Relaxed structures from a DFT study of the reaction Ge2H6(g) → GeH3* + GeH3* (dissociative adsorption) at the two atoms of one dimer (bare Si and bare Si) on otherwise Cl-covered Si(001)-2×1

They can include metastable forms and reference structures, such as a clean host or a free molecule. Learned potentials proposed many of the starting structures, and made any amorphous part.

A slab (Cl14Ge2H38Si112), relaxed in r2SCAN+rVV10 with the first 64 atoms held:
166
Lattice="15.3748 0 0 0 15.3748 0 0 0 27.5" pbc="T T F"
H 1.922 0.789 6
H 5.766 0.789 6
H 9.609 0.789 6
H 13.453 0.789 6
H 1.922 3.055 6
H 5.766 3.055 6
H 9.609 3.055 6
H 13.453 3.055 6
H 1.922 4.633 6
H 5.766 4.633 6
H 9.609 4.633 6
H 13.453 4.633 6
H 1.922 6.899 6
H 5.766 6.899 6
H 9.609 6.899 6
H 13.453 6.899 6
H 1.922 8.476 6
H 5.766 8.476 6
H 9.609 8.476 6
H 13.453 8.476 6
H 1.922 10.742 6
H 5.766 10.742 6
H 9.609 10.742 6
H 13.453 10.742 6
H 1.922 12.32 6
H 5.766 12.32 6
H 9.609 12.32 6
H 13.453 12.32 6
H 1.922 14.586 6
H 5.766 14.586 6
H 9.609 14.586 6
H 13.453 14.586 6
Si 1.922 1.922 6.968
Si 5.766 1.922 6.968
Si 9.609 1.922 6.968
Si 13.453 1.922 6.968
Si 1.922 5.766 6.968
Si 5.766 5.766 6.968
Si 9.609 5.766 6.968
Si 13.453 5.766 6.968
Si 1.922 9.609 6.968
Si 5.766 9.609 6.968
Si 9.609 9.609 6.968
Si 13.453 9.609 6.968
Si 1.922 13.453 6.968
Si 5.766 13.453 6.968
Si 9.609 13.453 6.968
Si 13.453 13.453 6.968
Si 0 1.922 8.327
Si 3.844 1.922 8.327
Si 7.687 1.922 8.327
Si 11.531 1.922 8.327
Si 0 5.766 8.327
Si 3.844 5.766 8.327
Si 7.687 5.766 8.327
Si 11.531 5.766 8.327
Si 0 9.609 8.327
Si 3.844 9.609 8.327
Si 7.687 9.609 8.327
Si 11.531 9.609 8.327
Si 0 13.453 8.327
Si 3.844 13.453 8.327
Si 7.687 13.453 8.327
Si 11.531 13.453 8.327
Si 3.878 0 9.686
Si 7.662 0 9.686
Si 11.563 0 9.684
Si 15.346 0 9.683
Si 3.875 3.844 9.686
Si 7.654 3.841 9.68
Si 11.561 3.842 9.682
Si 15.337 3.845 9.687
Si 3.875 7.687 9.685
Si 7.663 7.687 9.683
Si 11.563 7.687 9.684
Si 15.341 7.687 9.683
Si 3.875 11.53 9.686
Si 7.654 11.534 9.68
Si 11.561 11.533 9.682
Si 15.338 11.53 9.687
Si 1.924 0 10.964
Si 9.614 0 10.971
Si 1.92 3.844 10.961
Si 9.605 3.837 10.955
Si 1.92 7.687 10.961
Si 9.611 7.687 10.967
Si 1.92 11.531 10.961
Si 9.605 11.537 10.955
Si 5.771 0 11.121
Si 13.456 0 11.117
Si 5.769 3.846 11.122
Si 13.445 3.852 11.127
Si 5.772 7.687 11.115
Si 13.455 7.687 11.121
Si 5.769 11.529 11.122
Si 13.445 11.523 11.126
Si 1.924 1.923 12.286
Si 9.618 1.925 12.289
Si 1.917 5.766 12.283
Si 9.638 5.754 12.276
Si 1.916 9.609 12.283
Si 9.638 9.62 12.276
Si 9.618 13.45 12.289
Si 1.924 13.452 12.286
Si 5.773 1.924 12.52
Si 13.455 1.922 12.512
Si 5.774 5.773 12.52
Si 13.422 5.774 12.528
Si 5.774 9.601 12.52
Si 13.422 9.601 12.528
Si 5.773 13.451 12.519
Si 13.455 13.453 12.512
Si 0.095 1.923 13.766
Si 3.755 1.922 13.766
Si 7.789 1.923 13.773
Si 11.449 1.93 13.773
Si 0.078 5.763 13.757
Si 3.751 5.767 13.762
Si 7.802 5.756 13.759
Si 11.414 5.862 13.798
Si 11.414 9.514 13.798
Si 0.078 9.612 13.757
Si 3.751 9.608 13.761
Si 7.802 9.618 13.76
Si 11.449 13.445 13.773
Si 0.094 13.452 13.766
Si 3.755 13.453 13.766
Si 7.789 13.451 13.773
Si 8.689 7.687 14.775
Si 0.714 0 14.978
Si 3.133 0 14.978
Si 8.412 0 14.982
Si 10.831 0 14.98
Si 0.713 3.848 14.976
Si 3.133 3.846 14.974
Si 8.447 3.844 14.966
Si 10.862 3.883 14.954
Si 0.69 7.687 14.964
Si 3.105 7.688 14.962
Si 0.713 11.527 14.976
Si 3.132 11.529 14.974
Si 8.446 11.53 14.967
Si 10.861 11.492 14.954
Si 11.014 7.688 15.281
H 7.881 7.683 16.291
Cl 0.014 0 16.916
Cl 3.837 0.001 16.916
Cl 7.707 -0.001 16.921
Cl 11.528 0.001 16.92
Cl 0.021 3.844 16.918
Cl 3.855 3.856 16.908
Cl 7.775 3.877 16.929
Cl 11.528 3.901 16.913
Cl 3.773 7.691 16.922
Cl 15.351 7.687 16.899
Cl 0.021 11.529 16.918
Cl 3.854 11.521 16.908
Cl 7.77 11.495 16.927
Cl 11.529 11.477 16.913
H 6.498 6.42 17.83
Ge 7.367 7.665 17.851
H 6.534 8.935 17.866
H 10.566 7.595 18.22
Ge 9.38 7.616 19.17
H 9.32 6.361 20.025
H 9.375 8.866 20.035

A slab (Cl14Ge2H38Si112), relaxed in r2SCAN+rVV10 with the first 64 atoms held:
166
Lattice="15.3748 0 0 0 15.3748 0 0 0 27.5" pbc="T T F"
H 1.922 0.789 6
H 5.766 0.789 6
H 9.609 0.789 6
H 13.453 0.789 6
H 1.922 3.055 6
H 5.766 3.055 6
H 9.609 3.055 6
H 13.453 3.055 6
H 1.922 4.633 6
H 5.766 4.633 6
H 9.609 4.633 6
H 13.453 4.633 6
H 1.922 6.899 6
H 5.766 6.899 6
H 9.609 6.899 6
H 13.453 6.899 6
H 1.922 8.476 6
H 5.766 8.476 6
H 9.609 8.476 6
H 13.453 8.476 6
H 1.922 10.742 6
H 5.766 10.742 6
H 9.609 10.742 6
H 13.453 10.742 6
H 1.922 12.32 6
H 5.766 12.32 6
H 9.609 12.32 6
H 13.453 12.32 6
H 1.922 14.586 6
H 5.766 14.586 6
H 9.609 14.586 6
H 13.453 14.586 6
Si 1.922 1.922 6.968
Si 5.766 1.922 6.968
Si 9.609 1.922 6.968
Si 13.453 1.922 6.968
Si 1.922 5.766 6.968
Si 5.766 5.766 6.968
Si 9.609 5.766 6.968
Si 13.453 5.766 6.968
Si 1.922 9.609 6.968
Si 5.766 9.609 6.968
Si 9.609 9.609 6.968
Si 13.453 9.609 6.968
Si 1.922 13.453 6.968
Si 5.766 13.453 6.968
Si 9.609 13.453 6.968
Si 13.453 13.453 6.968
Si 0 1.922 8.327
Si 3.844 1.922 8.327
Si 7.687 1.922 8.327
Si 11.531 1.922 8.327
Si 0 5.766 8.327
Si 3.844 5.766 8.327
Si 7.687 5.766 8.327
Si 11.531 5.766 8.327
Si 0 9.609 8.327
Si 3.844 9.609 8.327
Si 7.687 9.609 8.327
Si 11.531 9.609 8.327
Si 0 13.453 8.327
Si 3.844 13.453 8.327
Si 7.687 13.453 8.327
Si 11.531 13.453 8.327
Si 3.877 0 9.685
Si 7.661 0 9.685
Si 11.564 0 9.684
Si 15.346 0 9.682
Si 3.874 3.844 9.685
Si 7.656 3.842 9.681
Si 11.562 3.842 9.683
Si 15.336 3.846 9.688
Si 3.874 7.687 9.684
Si 7.663 7.687 9.683
Si 11.564 7.687 9.685
Si 15.34 7.687 9.683
Si 3.874 11.53 9.685
Si 7.656 11.533 9.681
Si 11.562 11.532 9.683
Si 15.336 11.529 9.688
Si 1.924 0 10.964
Si 9.613 0 10.968
Si 1.919 3.843 10.962
Si 9.607 3.838 10.956
Si 1.919 7.687 10.96
Si 9.611 7.687 10.966
Si 1.919 11.531 10.961
Si 9.607 11.537 10.956
Si 5.771 0 11.12
Si 13.457 0 11.117
Si 5.769 3.844 11.119
Si 13.445 3.855 11.13
Si 5.77 7.687 11.113
Si 13.454 7.687 11.124
Si 5.769 11.531 11.119
Si 13.445 11.52 11.13
Si 1.924 1.922 12.286
Si 9.617 1.923 12.287
Si 1.915 5.766 12.283
Si 9.641 5.756 12.277
Si 1.915 9.609 12.283
Si 9.641 9.619 12.277
Si 1.924 13.452 12.286
Si 9.617 13.451 12.287
Si 5.772 1.923 12.518
Si 13.455 1.922 12.512
Si 5.772 5.771 12.514
Si 13.42 5.777 12.536
Si 5.772 9.603 12.514
Si 13.42 9.598 12.535
Si 5.772 13.451 12.518
Si 13.455 13.452 12.512
Si 0.094 1.923 13.766
Si 3.755 1.922 13.765
Si 7.788 1.922 13.771
Si 11.448 1.928 13.769
Si 0.081 5.766 13.761
Si 3.751 5.765 13.758
Si 7.798 5.753 13.751
Si 11.411 5.867 13.808
Si 11.411 9.508 13.808
Si 0.081 9.609 13.761
Si 3.751 9.61 13.758
Si 7.798 9.621 13.751
Si 11.448 13.446 13.77
Si 0.094 13.452 13.766
Si 3.755 13.453 13.765
Si 7.788 13.452 13.77
Si 8.668 7.687 14.77
Si 0.714 0 14.978
Si 3.133 0 14.978
Si 8.412 0 14.981
Si 10.831 0 14.979
Si 0.713 3.848 14.977
Si 3.133 3.846 14.973
Si 8.446 3.844 14.963
Si 10.861 3.881 14.951
Si 0.703 7.687 14.972
Si 3.121 7.688 14.961
Si 0.713 11.527 14.977
Si 3.133 11.529 14.973
Si 8.444 11.53 14.963
Si 10.86 11.493 14.952
Si 10.994 7.687 15.303
H 7.775 7.688 16.228
Cl 0.014 -0.001 16.916
Cl 3.838 0 16.915
Cl 7.707 0 16.919
Cl 11.528 0 16.919
Cl 0.024 3.843 16.919
Cl 3.853 3.856 16.908
Cl 7.767 3.876 16.922
Cl 11.537 3.877 16.907
Cl 3.838 7.689 16.905
Cl 15.369 7.686 16.91
Cl 0.023 11.53 16.919
Cl 3.853 11.521 16.908
Cl 7.764 11.5 16.921
Cl 11.534 11.494 16.909
Ge 7.501 7.679 17.846
H 6.64 6.431 17.951
H 6.666 8.942 17.97
H 10.386 6.388 18.537
H 10.399 8.915 18.58
Ge 9.644 7.649 18.932
H 9.29 7.626 20.417

A slab (Cl14Ge2H38Si112), relaxed in r2SCAN+rVV10 with the first 64 atoms held:
166
Lattice="15.3748 0 0 0 15.3748 0 0 0 27.5" pbc="T T F"
H 1.922 0.789 6
H 5.766 0.789 6
H 9.609 0.789 6
H 13.453 0.789 6
H 1.922 3.055 6
H 5.766 3.055 6
H 9.609 3.055 6
H 13.453 3.055 6
H 1.922 4.633 6
H 5.766 4.633 6
H 9.609 4.633 6
H 13.453 4.633 6
H 1.922 6.899 6
H 5.766 6.899 6
H 9.609 6.899 6
H 13.453 6.899 6
H 1.922 8.476 6
H 5.766 8.476 6
H 9.609 8.476 6
H 13.453 8.476 6
H 1.922 10.742 6
H 5.766 10.742 6
H 9.609 10.742 6
H 13.453 10.742 6
H 1.922 12.32 6
H 5.766 12.32 6
H 9.609 12.32 6
H 13.453 12.32 6
H 1.922 14.586 6
H 5.766 14.586 6
H 9.609 14.586 6
H 13.453 14.586 6
Si 1.922 1.922 6.968
Si 5.766 1.922 6.968
Si 9.609 1.922 6.968
Si 13.453 1.922 6.968
Si 1.922 5.766 6.968
Si 5.766 5.766 6.968
Si 9.609 5.766 6.968
Si 13.453 5.766 6.968
Si 1.922 9.609 6.968
Si 5.766 9.609 6.968
Si 9.609 9.609 6.968
Si 13.453 9.609 6.968
Si 1.922 13.453 6.968
Si 5.766 13.453 6.968
Si 9.609 13.453 6.968
Si 13.453 13.453 6.968
Si 0 1.922 8.327
Si 3.844 1.922 8.327
Si 7.687 1.922 8.327
Si 11.531 1.922 8.327
Si 0 5.766 8.327
Si 3.844 5.766 8.327
Si 7.687 5.766 8.327
Si 11.531 5.766 8.327
Si 0 9.609 8.327
Si 3.844 9.609 8.327
Si 7.687 9.609 8.327
Si 11.531 9.609 8.327
Si 0 13.453 8.327
Si 3.844 13.453 8.327
Si 7.687 13.453 8.327
Si 11.531 13.453 8.327
Si 3.876 0 9.684
Si 7.662 0 9.684
Si 11.567 0.001 9.681
Si 15.346 0 9.683
Si 3.873 3.844 9.683
Si 7.657 3.842 9.679
Si 11.566 3.841 9.678
Si 15.338 3.845 9.687
Si 3.874 7.689 9.685
Si 7.664 7.688 9.684
Si 11.562 7.691 9.687
Si 15.339 7.688 9.684
Si 3.875 11.529 9.687
Si 7.656 11.532 9.683
Si 11.558 11.53 9.686
Si 15.336 11.528 9.689
Si 9.612 3.839 10.948
Si 9.617 0.006 10.961
Si 1.92 3.841 10.961
Si 1.919 7.686 10.961
Si 9.61 7.699 10.972
Si 1.92 11.528 10.963
Si 9.603 11.533 10.966
Si 1.924 15.372 10.964
Si 5.769 0 11.116
Si 13.457 -0.001 11.117
Si 5.767 3.843 11.115
Si 13.447 3.853 11.127
Si 5.771 7.692 11.115
Si 13.453 7.688 11.124
Si 5.77 11.526 11.125
Si 13.443 11.519 11.131
Si 1.923 1.92 12.285
Si 9.621 1.928 12.281
Si 1.916 5.763 12.283
Si 9.656 5.758 12.263
Si 1.914 9.605 12.287
Si 9.627 9.622 12.306
Si 1.925 13.449 12.287
Si 9.624 13.46 12.279
Si 5.77 1.923 12.513
Si 13.454 1.922 12.511
Si 5.769 5.772 12.506
Si 13.42 5.774 12.531
Si 5.777 9.601 12.531
Si 13.415 9.599 12.538
Si 5.77 13.453 12.514
Si 13.455 13.452 12.513
Si 7.807 5.749 13.716
Si 0.093 1.92 13.764
Si 3.755 1.918 13.764
Si 7.788 1.925 13.758
Si 11.447 1.931 13.769
Si 0.079 5.763 13.756
Si 3.752 5.762 13.76
Si 11.416 5.868 13.807
Si 11.41 9.502 13.822
Si 0.077 9.608 13.761
Si 3.75 9.604 13.765
Si 7.789 9.615 13.806
Si 11.447 13.446 13.771
Si 0.094 13.45 13.767
Si 3.756 13.451 13.767
Si 7.793 13.463 13.75
Si 8.683 7.659 14.78
Si 8.44 3.851 14.942
Si 8.41 0.008 14.973
Si 10.829 0.002 14.977
Si 0.709 3.846 14.974
Si 3.128 3.841 14.97
Si 10.856 3.883 14.951
Si 0.692 7.684 14.969
Si 3.108 7.679 14.964
Si 0.712 11.525 14.978
Si 3.132 11.526 14.974
Si 10.86 11.495 14.959
Si 8.444 11.563 14.971
Si 0.713 15.373 14.978
Si 3.132 15.372 14.978
Si 11.009 7.676 15.322
H 7.827 7.311 16.236
Cl 0.013 -0.001 16.916
Cl 11.522 0.005 16.918
Cl 7.696 0.057 16.907
Cl 0.017 3.842 16.915
Cl 3.838 3.838 16.912
Cl 7.717 3.931 16.887
Cl 11.512 3.879 16.911
Cl 3.784 7.645 16.927
Cl 15.357 7.682 16.905
Cl 0.022 11.529 16.92
Cl 3.857 11.507 16.909
Cl 11.525 11.506 16.917
Cl 7.766 11.74 16.923
Cl 3.834 15.37 16.917
H 6.419 9.127 17.083
Ge 7.495 8.181 17.584
H 8.815 8.891 17.84
H 5.707 5.682 18.645
Ge 6.813 6.545 19.216
H 8.025 5.734 19.632
H 6.304 7.386 20.38
